Relaxed point defects in GeSb2Te4 (R3m)

Each is one defect in a periodic cell, named by the atoms that it adds and removes. Nearby atoms may have rearranged, and its site needn't be the most stable one. Unless it was free, the lattice is the bulk crystal's, which may come from another functional.

One Te vacancy (Ge7Sb14Te27), relaxed in r2SCAN+rVV10:
48
Lattice="-10.6073 3.6745 0 -2.1215 11.0235 0 0 -4.8993 -13.9827" pbc="T T T"
Ge -6.34 -1.193 -13.966
Ge -8.511 2.464 -13.954
Ge -6.365 6.146 -13.972
Ge -12.72 9.794 -13.978
Te -4.188 0.075 -12.561
Te -6.343 3.695 -12.568
Te -2.121 3.671 -12.566
Te -2.099 -3.63 -12.548
Te -8.46 0.016 -12.539
Te -10.617 3.732 -12.533
Te -8.448 7.367 -12.53
Te -10.654 1.224 -9.71
Te -6.335 1.226 -9.679
Te -4.261 4.85 -9.68
Te -8.601 4.885 -9.719
Te -10.655 8.475 -9.693
Te -6.353 8.614 -9.716
Sb -8.48 2.434 -8.035
Sb -10.853 5.998 -8.024
Sb -6.415 6.089 -8.031
Sb -2.101 6.086 -8.013
Sb -8.495 9.774 -8.005
Sb -2.133 -1.291 -7.896
Sb -4.165 2.432 -7.891
Te -6.282 3.685 -6.008
Te -4.256 7.416 -6.012
Te -4.265 -0.017 -5.874
Te -10.583 3.674 -5.875
Te -2.108 3.705 -5.908
Te -8.538 7.293 -5.942
Te -10.602 11.036 -5.929
Sb -2.116 1.172 -3.969
Sb -8.496 4.873 -3.965
Sb -6.421 8.524 -4.007
Sb -10.562 8.574 -3.967
Sb -6.374 1.197 -3.893
Sb -2.112 8.577 -3.912
Sb -4.214 4.885 -3.811
Te -10.568 6.134 -2.207
Te -8.436 9.812 -2.155
Te -4.226 9.787 -2.194
Te -4.197 2.44 -2.145
Te -8.477 2.46 -2.131
Te -6.339 6.128 -2.137
Te -2.047 6.123 -2.13
Ge -4.274 7.379 -0.069
Ge -2.132 3.716 -0.013
Ge -10.616 11.059 -0.006

One Te vacancy (Ge7Sb14Te27, charge +1, atomic moments summing to 0.5 μB), relaxed in r2SCAN+rVV10:
48
Lattice="-10.6073 3.6745 0 -2.1215 11.0235 0 0 -4.8993 -13.9827" pbc="T T T"
Ge -2.166 -1.228 -13.954
Ge -6.392 6.137 -13.956
Ge -2.128 6.116 -13.972
Te -8.478 0.009 -12.561
Te -6.368 3.679 -12.562
Te -2.113 3.664 -12.554
Te -8.507 7.368 -12.553
Te -4.246 0.013 -12.547
Te -10.606 3.695 -12.531
Te -4.243 7.349 -12.525
Te -10.558 1.263 -9.836
Te -4.258 4.844 -9.807
Te -6.433 8.609 -9.83
Te -6.387 1.208 -9.668
Te -2.107 1.182 -9.666
Te -8.49 4.937 -9.7
Te -10.698 8.584 -9.615
Sb -6.341 6.133 -8.179
Sb -2.099 -1.248 -8.147
Sb -2.157 6.165 -8.077
Sb -8.451 2.441 -7.936
Sb -4.256 2.436 -7.91
Sb -8.475 9.822 -7.906
Sb -10.601 6.13 -7.777
Te -4.207 -0.034 -5.915
Te -10.637 3.626 -5.89
Te -6.345 3.719 -5.935
Te -2.146 3.725 -5.916
Te -8.437 7.343 -5.878
Te -10.637 11.019 -5.948
Sb -6.355 1.218 -4.049
Sb -2.108 1.26 -3.985
Sb -8.536 4.85 -3.975
Sb -10.545 8.554 -3.975
Sb -6.184 8.452 -3.857
Sb -4.268 5.05 -3.826
Sb -2.248 8.464 -3.793
Te -8.494 2.396 -2.185
Te -4.247 2.511 -2.215
Te -10.578 6.123 -2.198
Te -8.387 9.781 -2.244
Te -6.384 6.089 -2.07
Te -2.072 6.085 -2.061
Te -4.213 9.839 -2.091
Ge -6.385 3.677 -0.02
Ge -4.262 7.344 -0.025
Ge -8.514 7.362 0.001
Ge -10.643 11.024 -0.009

Hf in place of one Sb atom (Ge7HfSb13Te28, charge +1), loosely relaxed in r2SCAN+rVV10:
49
Lattice="-10.6073 3.6745 0 -2.1215 11.0235 0 0 -4.8993 -13.9827" pbc="T T T"
Ge -6.377 6.158 -13.979
Te -2.102 -3.637 -12.591
Te -8.495 0.004 -12.556
Te -4.234 0.017 -12.573
Te -10.594 3.696 -12.585
Te -6.337 3.705 -12.553
Te -2.098 3.676 -12.563
Te -8.47 7.38 -12.566
Te -6.371 1.219 -9.741
Te -2.121 1.207 -9.737
Te -8.491 4.88 -9.733
Te -6.376 8.565 -9.735
Te -10.627 1.085 -9.56
Te -4.139 4.968 -9.561
Te -10.744 8.625 -9.539
Sb -2.118 -1.232 -7.995
Sb -8.47 2.447 -8.012
Sb -4.24 2.412 -7.994
Sb -10.621 6.093 -7.982
Sb -6.363 6.123 -7.988
Sb -8.467 9.785 -7.988
Hf -2.125 6.115 -7.748
Te -2.139 3.75 -6.005
Te -4.156 7.302 -6.01
Te -10.685 10.952 -6.022
Te -4.257 0.002 -5.927
Te -10.612 3.667 -5.918
Te -6.362 3.682 -5.928
Te -8.494 7.353 -5.926
Sb -8.487 4.9 -3.986
Sb -2.094 1.134 -3.894
Sb -6.319 1.264 -3.931
Sb -4.247 4.894 -3.926
Sb -10.628 8.547 -3.909
Sb -6.455 8.563 -3.921
Sb -2.096 8.573 -3.911
Te -4.221 2.437 -2.167
Te -8.454 2.469 -2.186
Te -10.574 6.132 -2.163
Te -6.346 6.127 -2.181
Te -2.104 6.125 -2.157
Te -8.488 9.79 -2.193
Te -4.2 9.786 -2.172
Ge -0.011 0.001 -0.023
Ge -6.387 3.682 -0.014
Ge -2.124 3.696 -0.04
Ge -8.487 7.356 -0.005
Ge -4.255 7.362 -0.001
Ge -10.627 11.03 -0.029

Hf in place of one Sb atom (Ge7HfSb13Te28, atomic moments summing to 0.5 μB), loosely relaxed in r2SCAN+rVV10:
49
Lattice="-10.6073 3.6745 0 -2.1215 11.0235 0 0 -4.8993 -13.9827" pbc="T T T"
Te -2.098 -3.647 -12.61
Te -8.494 -0.003 -12.557
Te -4.224 0.027 -12.575
Te -10.584 3.688 -12.594
Te -6.331 3.692 -12.561
Te -2.098 3.684 -12.559
Te -8.467 7.381 -12.58
Te -6.374 1.214 -9.747
Te -2.121 1.189 -9.733
Te -8.484 4.901 -9.732
Te -6.381 8.563 -9.737
Te -4.122 4.988 -9.557
Te -10.627 1.045 -9.543
Te -10.745 8.612 -9.543
Sb -2.093 -1.255 -7.987
Sb -4.26 2.38 -8.03
Sb -8.435 2.505 -8.024
Sb -10.63 6.085 -7.968
Sb -6.333 6.142 -7.982
Sb -8.479 9.772 -7.991
Hf -2.144 6.115 -7.765
Te -2.155 3.735 -6.011
Te -4.161 7.296 -5.987
Te -10.685 10.97 -6.028
Te -4.254 -0.007 -5.927
Te -10.592 3.654 -5.922
Te -6.351 3.67 -5.93
Te -8.487 7.347 -5.927
Sb -8.46 4.903 -3.973
Sb -10.637 8.54 -3.951
Sb -2.073 1.133 -3.901
Sb -6.32 1.228 -3.934
Sb -4.277 4.841 -3.945
Sb -2.078 8.54 -3.903
Sb -6.446 8.6 -3.924
Te -4.212 2.413 -2.169
Te -8.437 2.467 -2.189
Te -10.573 6.129 -2.173
Te -6.34 6.124 -2.19
Te -2.096 6.112 -2.168
Te -8.492 9.786 -2.196
Te -4.19 9.777 -2.173
Ge -0.001 -0.004 -0.034
Ge -6.38 3.684 -0.018
Ge -2.118 3.696 -0.043
Ge -8.473 7.341 -0.012
Ge -4.24 7.36 -0.008
Ge -10.634 11.024 -0.034
Ge -6.375 11.049 -0.01

Hf in place of one Sb atom (Ge7HfSb13Te28, charge +1), relaxed in HSE06:
49
Lattice="-10.6073 3.6745 0 -2.1215 11.0235 0 0 -4.8993 -13.9827" pbc="T T T"
Ge -2.165 -1.203 -13.967
Ge -4.275 2.417 -13.952
Ge -10.642 6.141 -13.967
Ge -2.174 6.124 -13.974
Te -8.504 0.016 -12.592
Te -10.621 3.686 -12.574
Te -6.392 3.699 -12.567
Te -8.494 7.373 -12.588
Te -4.267 7.361 -12.57
Te -4.263 0.011 -12.544
Te -2.129 3.701 -12.547
Te -10.635 1.213 -9.663
Te -2.126 1.204 -9.681
Te -4.273 4.872 -9.668
Te -10.604 8.549 -9.675
Te -6.364 1.231 -9.627
Te -8.495 4.887 -9.637
Te -6.378 8.543 -9.638
Sb -2.131 -1.255 -7.987
Sb -4.195 2.455 -7.988
Sb -10.585 6.094 -7.963
Sb -2.117 6.19 -8.012
Sb -8.373 2.439 -7.944
Sb -6.34 6.104 -7.903
Sb -8.519 9.726 -7.949
Te -6.364 3.671 -5.908
Te -8.484 7.341 -5.907
Te -4.235 7.342 -5.901
Te -10.603 11.013 -5.901
Te -4.16 0.056 -5.81
Te -2.12 3.578 -5.809
Te -10.702 3.723 -5.806
Hf -2.119 1.225 -4.147
Sb -6.361 1.222 -3.94
Sb -8.493 4.881 -3.921
Sb -4.215 4.887 -3.931
Sb -10.593 8.565 -3.934
Sb -6.346 8.563 -3.919
Sb -2.137 8.567 -3.906
Te -4.105 2.367 -2.343
Te -10.709 6.044 -2.332
Te -4.234 9.943 -2.325
Te -8.461 2.443 -2.202
Te -6.349 6.128 -2.21
Te -2.111 6.132 -2.201
Te -8.477 9.795 -2.209
Ge -6.432 3.697 -0.009
Ge -8.509 7.38 -0.022
Ge -6.388 11.037 -0.018

Hf in place of one Sb atom (Ge7HfSb13Te28, atomic moments summing to 0.5 μB), relaxed in HSE06:
49
Lattice="-10.6073 3.6745 0 -2.1215 11.0235 0 0 -4.8993 -13.9827" pbc="T T T"
Ge -10.64 6.141 -13.976
Te -2.143 -3.668 -12.595
Te -8.493 0.022 -12.611
Te -4.247 0.024 -12.569
Te -10.611 3.684 -12.585
Te -6.394 3.699 -12.602
Te -2.122 3.712 -12.57
Te -8.485 7.381 -12.604
Te -10.677 1.189 -9.651
Te -6.376 1.24 -9.602
Te -2.138 1.205 -9.642
Te -8.507 4.878 -9.617
Te -4.28 4.851 -9.624
Te -10.606 8.56 -9.646
Te -6.392 8.555 -9.619
Sb -2.152 -1.237 -7.968
Sb -2.127 6.193 -7.974
Sb -8.399 2.433 -7.936
Sb -4.218 2.458 -7.92
Sb -10.583 6.111 -7.942
Sb -6.352 6.105 -7.903
Sb -8.521 9.748 -7.927
Te -6.373 3.664 -5.917
Te -8.487 7.341 -5.901
Te -4.254 7.33 -5.89
Te -10.616 11.031 -5.895
Te -4.166 0.042 -5.788
Te -2.116 3.573 -5.814
Te -10.701 3.73 -5.803
Hf -2.12 1.225 -4.133
Sb -6.379 1.224 -3.919
Sb -8.501 4.874 -3.921
Sb -4.225 4.86 -3.938
Sb -6.379 8.538 -3.913
Sb -10.612 8.582 -3.94
Sb -2.168 8.576 -3.907
Te -10.723 6.049 -2.351
Te -4.088 2.353 -2.33
Te -4.248 9.957 -2.323
Te -8.457 2.449 -2.2
Te -6.348 6.107 -2.214
Te -2.115 6.14 -2.212
Te -8.493 9.796 -2.215
Ge -0.043 0.006 -0.024
Ge -6.425 3.704 -0.034
Ge -2.157 3.694 -0.007
Ge -4.266 7.327 0.001
Ge -8.513 7.378 -0.047
Ge -6.391 11.042 -0.045

Bi in place of one Ge atom (BiGe15Sb32Te64, charge +1), relaxed in r2SCAN+rVV10:
112
Lattice="-16.9717 0 0 -8.4859 -14.6979 0 -8.4859 4.8993 13.9827" pbc="T T T"
Te -19.074 -13.448 1.334
Te -14.888 -13.446 1.333
Te -16.984 -9.772 1.334
Te -8.496 -9.758 1.333
Te -21.209 -9.749 1.331
Te -12.755 -9.749 1.33
Te -19.119 -6.122 1.331
Te -14.848 -6.125 1.333
Te -10.617 -6.1 1.33
Te -6.378 -6.097 1.329
Te -12.725 -2.435 1.333
Te -8.497 -2.427 1.33
Te -4.267 -2.432 1.329
Te -23.179 -13.353 1.417
Te -10.78 -13.352 1.416
Te -16.98 -2.616 1.409
Te -25.463 -12.256 4.351
Te -21.2 -12.253 4.377
Te -16.978 -12.262 4.371
Te -12.752 -12.253 4.375
Te -23.343 -8.589 4.359
Te -19.095 -8.592 4.371
Te -14.858 -8.592 4.369
Te -10.613 -8.59 4.358
Te -21.224 -4.913 4.355
Te -16.978 -4.926 4.367
Te -12.732 -4.915 4.357
Te -8.492 -4.916 4.359
Te -19.103 -1.244 4.354
Te -14.851 -1.244 4.356
Te -10.613 -1.242 4.358
Te -6.372 -1.242 4.357
Sb -21.22 -7.366 6.049
Sb -12.729 -7.368 6.049
Sb -16.975 -0.015 6.008
Sb -8.489 -0.025 6.048
Sb -27.585 -11.032 6.053
Sb -23.336 -11.032 6.054
Sb -19.087 -11.04 6.073
Sb -14.862 -11.04 6.073
Sb -25.461 -7.366 6.059
Sb -16.974 -7.375 6.062
Sb -23.344 -3.697 6.06
Sb -19.106 -3.703 6.051
Sb -14.845 -3.703 6.05
Sb -10.607 -3.698 6.062
Sb -21.23 -0.023 6.053
Sb -12.719 -0.025 6.055
Te -25.462 -9.8 8.085
Te -21.223 -9.797 8.087
Te -16.976 -9.794 8.1
Te -12.728 -9.798 8.087
Te -23.342 -6.123 8.085
Te -19.101 -6.121 8.087
Te -14.85 -6.122 8.088
Te -10.611 -6.123 8.086
Te -21.218 -2.448 8.084
Te -16.976 -2.435 8.085
Te -12.736 -2.45 8.086
Te -8.491 -2.45 8.087
Te -19.088 1.22 8.082
Te -14.866 1.219 8.082
Te -10.614 1.221 8.087
Te -6.366 1.221 8.087
Sb -16.977 -4.832 9.997
Sb -21.173 2.432 10.004
Sb -12.782 2.432 10.001
Sb -8.491 2.448 10.042
Sb -27.579 -8.563 10.06
Sb -23.346 -8.563 10.059
Sb -19.108 -8.56 10.052
Sb -14.846 -8.562 10.053
Sb -25.463 -4.892 10.057
Sb -21.225 -4.889 10.057
Sb -12.729 -4.891 10.06
Sb -23.344 -1.223 10.061
Sb -19.099 -1.216 10.057
Sb -14.856 -1.216 10.058
Sb -10.613 -1.223 10.061
Sb -16.977 2.457 10.054
Te -29.7 -7.346 11.783
Te -25.461 -7.345 11.784
Te -21.222 -7.345 11.782
Te -16.976 -7.309 11.758
Te -27.58 -3.674 11.785
Te -23.342 -3.674 11.784
Te -19.095 -3.67 11.773
Te -14.856 -3.671 11.774
Te -25.461 -0.001 11.781
Te -21.216 0.002 11.774
Te -16.976 0.002 11.779
Te -12.736 0.003 11.774
Te -23.31 3.655 11.757
Te -19.095 3.674 11.775
Te -14.856 3.674 11.774
Te -10.643 3.655 11.754
Ge -29.648 -9.776 13.932
Ge -25.47 -9.78 13.92
Ge -21.289 -9.772 13.929
Ge -27.583 -6.091 13.927
Ge -23.361 -6.089 13.927
Ge -19.134 -6.041 13.929
Ge -14.835 -6.04 13.93
Ge -25.474 -2.43 13.926
Ge -21.222 -2.417 13.917
Ge -16.985 -2.412 13.928
Ge -12.751 -2.415 13.917
Ge -23.315 1.197 13.928
Ge -19.099 1.246 13.928
Ge -14.874 1.249 13.927
Ge -10.655 1.202 13.926
Bi -16.98 -9.771 13.977

Bi in place of one Ge atom (BiGe6Sb14Te28, charge +1), relaxed in HSE06:
49
Lattice="-10.6073 3.6745 0 -2.1215 11.0235 0 0 -4.8993 -13.9827" pbc="T T T"
Bi -0.026 -4.887 -13.978
Te -4.25 0.019 -12.561
Te -10.599 3.69 -12.561
Te -6.367 3.718 -12.557
Te -8.506 7.366 -12.557
Te -2.248 -3.57 -12.481
Te -8.371 0.082 -12.482
Te -2.121 3.545 -12.474
Te -2.143 1.196 -9.658
Te -8.505 4.898 -9.662
Te -10.617 8.565 -9.653
Te -10.614 1.21 -9.649
Te -6.363 1.227 -9.645
Te -4.255 4.885 -9.64
Te -6.393 8.567 -9.642
Sb -2.096 -1.256 -7.958
Sb -8.46 2.46 -7.968
Sb -10.606 6.103 -7.975
Sb -6.353 6.108 -7.953
Sb -2.103 6.105 -7.955
Sb -8.474 9.793 -7.951
Sb -4.218 2.439 -7.947
Te -4.238 -0.004 -5.903
Te -10.61 3.672 -5.91
Te -6.36 3.676 -5.911
Te -2.115 3.678 -5.907
Te -8.496 7.344 -5.913
Te -4.248 7.339 -5.908
Te -10.606 11.041 -5.907
Sb -6.314 1.207 -3.987
Sb -2.108 1.224 -3.965
Sb -8.481 4.881 -3.963
Sb -6.402 8.529 -3.996
Sb -10.616 8.625 -3.992
Sb -2.13 8.57 -3.965
Sb -4.237 4.888 -3.939
Te -8.448 2.443 -2.233
Te -4.21 2.445 -2.207
Te -6.345 6.119 -2.217
Te -2.099 6.132 -2.212
Te -10.576 6.157 -2.235
Te -8.46 9.798 -2.227
Te -4.241 9.788 -2.238
Ge -6.361 3.677 -0.009
Ge -2.165 3.731 -0.014
Ge -4.302 7.34 -0.008
Ge -8.485 7.401 -0.004
Ge -10.625 11.002 -0.009
Ge -6.439 11.057 -0.009

Bi in place of one Ge atom (BiGe6Sb14Te28, atomic moments summing to 0.5 μB), relaxed in HSE06:
49
Lattice="-10.6073 3.6745 0 -2.1215 11.0235 0 0 -4.8993 -13.9827" pbc="T T T"
Te -4.245 0.021 -12.579
Te -10.597 3.688 -12.584
Te -6.36 3.728 -12.567
Te -8.503 7.373 -12.58
Te -2.257 -3.56 -12.497
Te -8.345 0.084 -12.502
Te -2.112 3.546 -12.498
Te -10.616 1.208 -9.622
Te -6.357 1.223 -9.638
Te -2.153 1.194 -9.626
Te -8.521 4.893 -9.643
Te -4.257 4.886 -9.63
Te -10.622 8.565 -9.63
Te -6.392 8.561 -9.617
Sb -8.497 2.465 -7.96
Sb -10.624 6.126 -7.953
Sb -2.136 -1.241 -7.924
Sb -4.244 2.443 -7.946
Sb -6.373 6.109 -7.946
Sb -2.133 6.123 -7.932
Sb -8.503 9.803 -7.95
Te -4.231 -0.01 -5.908
Te -10.604 3.669 -5.914
Te -6.37 3.674 -5.901
Te -2.121 3.679 -5.904
Te -8.494 7.349 -5.914
Te -4.249 7.336 -5.906
Te -10.606 11.038 -5.906
Sb -6.313 1.212 -3.97
Sb -2.104 1.213 -3.983
Sb -8.484 4.888 -3.956
Sb -6.389 8.536 -3.989
Sb -10.612 8.625 -3.991
Sb -2.123 8.566 -3.968
Sb -4.244 4.878 -3.94
Te -4.231 2.45 -2.214
Te -8.483 2.46 -2.222
Te -6.358 6.134 -2.217
Te -2.116 6.139 -2.219
Te -10.595 6.17 -2.237
Te -8.478 9.816 -2.229
Te -4.254 9.8 -2.244
Bi -0.011 0.016 -0.006
Ge -6.345 3.685 -0.038
Ge -2.162 3.731 -0.034
Ge -4.297 7.346 -0.019
Ge -8.475 7.403 -0.02
Ge -10.613 11.002 -0.034
Ge -6.432 11.069 -0.022

Sn in place of one Sb atom (Ge16Sb31SnTe64, charge -1), relaxed in r2SCAN+rVV10:
112
Lattice="-16.9717 0 0 -8.4859 -14.6979 0 -8.4859 4.8993 13.9827" pbc="T T T"
Te -23.342 -13.457 1.344
Te -10.609 -13.457 1.342
Te -21.214 -9.787 1.347
Te -16.974 -9.779 1.331
Te -12.734 -9.784 1.345
Te -8.489 -9.787 1.345
Te -19.093 -6.108 1.344
Te -14.858 -6.107 1.342
Te -10.614 -6.108 1.35
Te -16.976 -2.43 1.341
Te -12.738 -2.432 1.346
Te -4.242 -2.432 1.346
Te -19.1 -13.454 1.351
Te -14.85 -13.454 1.351
Te -6.368 -6.108 1.351
Te -8.489 -2.443 1.354
Te -25.455 -12.27 4.378
Te -21.215 -12.27 4.375
Te -16.968 -12.25 4.362
Te -12.721 -12.267 4.372
Te -23.331 -8.595 4.374
Te -19.081 -8.597 4.368
Te -14.854 -8.597 4.369
Te -10.608 -8.595 4.374
Te -21.209 -4.922 4.373
Te -16.967 -4.916 4.374
Te -12.733 -4.923 4.375
Te -8.485 -4.922 4.38
Te -19.09 -1.245 4.377
Te -14.848 -1.245 4.379
Te -10.605 -1.242 4.372
Te -6.362 -1.242 4.371
Sb -27.578 -11.041 6.069
Sb -23.328 -11.042 6.069
Sb -19.081 -11.043 6.062
Sb -14.851 -11.042 6.061
Sb -25.453 -7.369 6.081
Sb -21.215 -7.37 6.081
Sb -16.966 -7.378 6.064
Sb -12.719 -7.37 6.085
Sb -23.336 -3.703 6.076
Sb -19.091 -3.708 6.068
Sb -14.842 -3.707 6.073
Sb -10.6 -3.704 6.076
Sb -21.217 -0.022 6.066
Sb -16.967 -0.026 6.073
Sb -12.717 -0.024 6.07
Sb -8.481 -0.03 6.075
Te -25.454 -9.8 8.098
Te -21.211 -9.803 8.093
Te -16.968 -9.8 8.095
Te -12.725 -9.802 8.092
Te -23.314 -6.14 8.058
Te -19.092 -6.125 8.091
Te -14.846 -6.125 8.092
Te -10.62 -6.14 8.059
Te -21.215 -2.453 8.094
Te -16.97 -2.452 8.095
Te -12.722 -2.455 8.097
Te -8.483 -2.43 8.053
Te -19.092 1.223 8.094
Te -14.847 1.222 8.095
Te -10.603 1.221 8.092
Te -6.361 1.222 8.091
Sn -25.456 -4.899 10.009
Sb -27.558 -8.563 10.085
Sb -23.353 -8.563 10.084
Sb -19.098 -8.566 10.055
Sb -14.842 -8.567 10.056
Sb -21.234 -4.883 10.081
Sb -16.971 -4.897 10.058
Sb -12.708 -4.884 10.083
Sb -23.334 -1.242 10.077
Sb -19.094 -1.221 10.065
Sb -14.848 -1.224 10.063
Sb -10.608 -1.242 10.085
Sb -8.484 2.445 10.054
Sb -21.216 2.454 10.056
Sb -16.97 2.454 10.064
Sb -12.725 2.454 10.056
Te -25.454 -7.359 11.8
Te -16.968 -7.352 11.786
Te -29.694 -7.349 11.796
Te -21.215 -7.348 11.795
Te -27.58 -3.671 11.802
Te -23.33 -3.671 11.797
Te -19.089 -3.676 11.794
Te -14.849 -3.677 11.795
Te -25.454 -0.006 11.795
Te -21.212 -0.001 11.792
Te -16.969 -0.003 11.792
Te -12.727 -0.001 11.793
Te -23.334 3.674 11.786
Te -19.09 3.671 11.795
Te -14.847 3.671 11.794
Te -10.603 3.674 11.786
Ge -29.706 -9.778 13.94
Ge -25.466 -9.777 13.94
Ge -21.226 -9.778 13.939
Ge -16.979 -9.778 13.931
Ge -27.587 -6.106 13.936
Ge -23.343 -6.106 13.934
Ge -19.104 -6.101 13.937
Ge -14.855 -6.102 13.938
Ge -25.467 -2.429 13.928
Ge -21.229 -2.435 13.926
Ge -16.981 -2.426 13.948
Ge -12.732 -2.437 13.931
Ge -23.345 1.242 13.936
Ge -19.098 1.24 13.948
Ge -14.863 1.239 13.949
Ge -10.616 1.241 13.937

Sn in place of one Sb atom (Ge7Sb13SnTe28, charge -1), relaxed in HSE06:
49
Lattice="-10.6073 3.6745 0 -2.1215 11.0235 0 0 -4.8993 -13.9827" pbc="T T T"
Te -2.123 -3.648 -12.582
Te -8.493 0.022 -12.56
Te -4.25 0.006 -12.57
Te -10.614 3.702 -12.582
Te -6.354 3.701 -12.574
Te -2.123 3.7 -12.581
Te -8.491 7.373 -12.582
Te -10.62 1.222 -9.655
Te -6.391 1.197 -9.665
Te -8.503 4.882 -9.651
Te -4.265 4.885 -9.653
Te -10.637 8.556 -9.652
Te -6.388 8.554 -9.653
Te -2.143 1.207 -9.649
Sb -2.108 -1.25 -7.956
Sb -4.247 2.424 -7.959
Sb -6.356 6.104 -7.962
Sb -8.49 2.426 -7.938
Sb -10.599 6.106 -7.948
Sb -2.098 6.094 -7.935
Sb -8.472 9.796 -7.942
Te -2.124 3.707 -5.952
Te -4.27 -0.02 -5.947
Te -10.575 3.649 -5.947
Te -6.364 3.67 -5.913
Te -8.489 7.343 -5.905
Te -4.245 7.348 -5.906
Te -10.609 11.021 -5.919
Sn -2.123 1.213 -3.99
Sb -6.347 1.222 -3.934
Sb -8.505 4.901 -3.94
Sb -4.25 4.865 -3.929
Sb -10.603 8.543 -3.946
Sb -6.338 8.568 -3.931
Sb -2.136 8.568 -3.936
Te -8.467 2.45 -2.203
Te -4.255 2.463 -2.18
Te -10.559 6.138 -2.194
Te -6.342 6.122 -2.202
Te -2.097 6.113 -2.203
Te -8.455 9.797 -2.208
Te -4.218 9.763 -2.183
Ge -0.018 0.025 -0.017
Ge -6.394 3.694 -0.028
Ge -2.161 3.701 -0.019
Ge -8.513 7.36 -0.017
Ge -4.272 7.359 -0.026
Ge -10.635 11.045 -0.02
Ge -6.394 11.044 -0.018

Sn in place of one Sb atom (Ge7Sb13SnTe28, atomic moments summing to 0.6 μB), relaxed in HSE06:
49
Lattice="-10.6073 3.6745 0 -2.1215 11.0235 0 0 -4.8993 -13.9827" pbc="T T T"
Te -8.515 0.005 -12.564
Te -4.271 -0.012 -12.573
Te -10.636 3.68 -12.579
Te -6.382 3.686 -12.583
Te -2.148 3.68 -12.583
Te -8.512 7.349 -12.574
Te -4.267 7.354 -12.579
Te -10.612 1.218 -9.651
Te -6.379 1.187 -9.66
Te -4.262 4.876 -9.651
Te -6.375 8.549 -9.651
Te -2.138 1.2 -9.643
Te -8.497 4.882 -9.645
Te -10.636 8.543 -9.646
Sb -4.24 2.42 -7.95
Sb -6.344 6.106 -7.966
Sb -2.095 -1.248 -7.947
Sb -8.483 2.425 -7.938
Sb -10.592 6.103 -7.944
Sb -2.091 6.091 -7.933
Sb -8.464 9.794 -7.939
Te -10.572 3.643 -5.95
Te -2.123 3.701 -5.955
Te -4.263 -0.023 -5.948
Te -6.364 3.662 -5.908
Te -8.485 7.337 -5.904
Te -4.246 7.342 -5.907
Te -10.608 11.012 -5.923
Sn -2.117 1.216 -3.995
Sb -10.598 8.545 -3.957
Sb -6.347 1.223 -3.946
Sb -8.505 4.896 -3.95
Sb -4.247 4.866 -3.938
Sb -6.339 8.564 -3.942
Sb -2.136 8.562 -3.941
Te -8.465 2.446 -2.21
Te -4.252 2.466 -2.185
Te -10.55 6.14 -2.196
Te -6.341 6.12 -2.207
Te -2.093 6.115 -2.209
Te -8.451 9.796 -2.212
Te -4.211 9.763 -2.186
Ge -6.406 3.669 -0.015
Ge -2.181 3.674 -0.012
Ge -8.542 7.336 -0.016
Ge -4.3 7.35 -0.032
Ge -10.655 11.024 -0.012
Ge -6.417 11.026 -0.014
Ge -2.163 11.023 -0.007

Rh in place of one Ge atom (Ge6RhSb14Te28, charge -1), loosely relaxed in r2SCAN+rVV10:
49
Lattice="-10.6073 3.6745 0 -2.1215 11.0235 0 0 -4.8993 -13.9827" pbc="T T T"
Ge -6.357 -1.185 -13.979
Te -2.064 3.921 -12.768
Te -1.905 -3.79 -12.743
Te -8.562 -0.053 -12.677
Te -4.185 0.03 -12.551
Te -10.616 3.705 -12.596
Te -6.345 3.682 -12.578
Te -8.452 7.371 -12.577
Te -10.679 1.181 -9.752
Te -6.442 1.182 -9.783
Te -4.277 4.867 -9.76
Te -2.149 1.206 -9.681
Te -8.57 4.861 -9.749
Te -10.652 8.53 -9.716
Te -6.401 8.539 -9.693
Sb -8.487 2.47 -8.068
Sb -4.284 2.424 -8.022
Sb -2.143 6.078 -8.009
Sb -2.125 -1.241 -7.93
Sb -10.581 6.134 -7.925
Sb -6.348 6.118 -7.946
Sb -8.485 9.768 -7.916
Te -4.262 -0.005 -5.911
Te -6.414 3.62 -5.916
Te -2.152 3.637 -5.922
Te -4.288 7.311 -5.929
Te -8.453 7.372 -5.934
Te -10.674 10.985 -5.88
Te -10.597 3.665 -5.846
Sb -10.598 8.647 -4.051
Sb -6.322 1.19 -3.907
Sb -2.078 1.189 -3.889
Sb -8.466 4.902 -3.869
Sb -4.26 4.852 -3.923
Sb -6.223 8.615 -3.857
Sb -2.183 8.588 -3.864
Te -2.084 6.08 -2.153
Te -8.442 9.771 -2.169
Te -4.245 2.428 -2.137
Te -6.289 6.17 -2.137
Te -8.594 2.559 -2.004
Te -10.56 5.916 -1.976
Te -3.972 9.941 -1.93
Rh -10.545 3.711 -0.303
Ge -2.084 3.68 -0.052
Ge -10.62 11.048 -0.097
Ge -8.476 7.351 -0.019
Ge -4.202 7.359 -0.034
Ge -6.359 11.052 -0.02
